Relaxed structures: Ca4ZnCu5Al2

In Ca4ZnCu5Al2, every Al atom was replaced by Ga, In or Sn. Each began in the structure of Ca4ZnCu5Al2, and the atoms and the lattice relaxed within its symmetry.

Ca4ZnCu5Ga2 (Amm2), relaxed in PBEsol:
{"group": "Amm2", "cell": {"a": 8.48, "b": 5.361, "c": 9.229}, "sites": [["Ca", "4c", 0.1939, 0, 0.3336], ["Ca", "4c", 0.3112, 0, 0.6657], ["Cu", "2b", 0.5, 0, 0.1676], ["Cu", "4d", 0, 0.2481, 0.0834], ["Cu", "4e", 0.5, 0.2499, 0.9165], ["Ga", "4c", 0.2531, 0, 0.002], ["Zn", "2a", 0, 0, 0.8302]]}

Ca4ZnCu5In2 (Amm2), relaxed in PBEsol:
{"group": "Amm2", "cell": {"a": 8.744, "b": 5.495, "c": 9.469}, "sites": [["Ca", "4c", 0.1905, 0, 0.3339], ["Ca", "4c", 0.314, 0, 0.6661], ["Cu", "2b", 0.5, 0, 0.1766], ["Cu", "4d", 0, 0.2408, 0.5867], ["Cu", "4e", 0.5, 0.2362, 0.4126], ["In", "4c", 0.2532, 0, 0.0016], ["Zn", "2a", 0, 0, 0.8217]]}

Ca4ZnCu5Sn2 (Amm2), relaxed in PBEsol:
{"group": "Amm2", "cell": {"a": 8.723, "b": 5.488, "c": 9.454}, "sites": [["Ca", "4c", 0.192, 0, 0.3345], ["Ca", "4c", 0.3112, 0, 0.6659], ["Cu", "2b", 0.5, 0, 0.1773], ["Cu", "4d", 0, 0.242, 0.5868], ["Cu", "4e", 0.5, 0.2355, 0.413], ["Sn", "4c", 0.254, 0, 0.0015], ["Zn", "2a", 0, 0, 0.8191]]}

Ca4ZnCu5In2 (Amm2), held on the lattice of Ca4ZnCu5Al2, relaxed in r2SCAN:
{"group": "Amm2", "cell": {"a": 8.52, "b": 5.474, "c": 9.429}, "sites": [["Ca", "4c", 0.1905, 0, 0.3339], ["Ca", "4c", 0.3133, 0, 0.6659], ["Cu", "2b", 0.5, 0, 0.1767], ["Cu", "4d", 0, 0.2389, 0.5873], ["Cu", "4e", 0.5, 0.2354, 0.4123], ["In", "4c", 0.2526, 0, 0.0014], ["Zn", "2a", 0, 0, 0.8219]]}

Ca4ZnCu5In2 (Amm2), held on the lattice of Ca4ZnCu5Al2, relaxed in PBEsol:
{"group": "Amm2", "cell": {"a": 8.465, "b": 5.419, "c": 9.347}, "sites": [["Ca", "4c", 0.1863, 0, 0.334], ["Ca", "4c", 0.3096, 0, 0.6662], ["Cu", "2a", 0, 0, 0.8234], ["Cu", "4d", 0, 0.236, 0.5876], ["Cu", "4e", 0.5, 0.239, 0.4131], ["In", "4c", 0.2475, 0, 0.9985], ["Zn", "2b", 0.5, 0, 0.178]]}
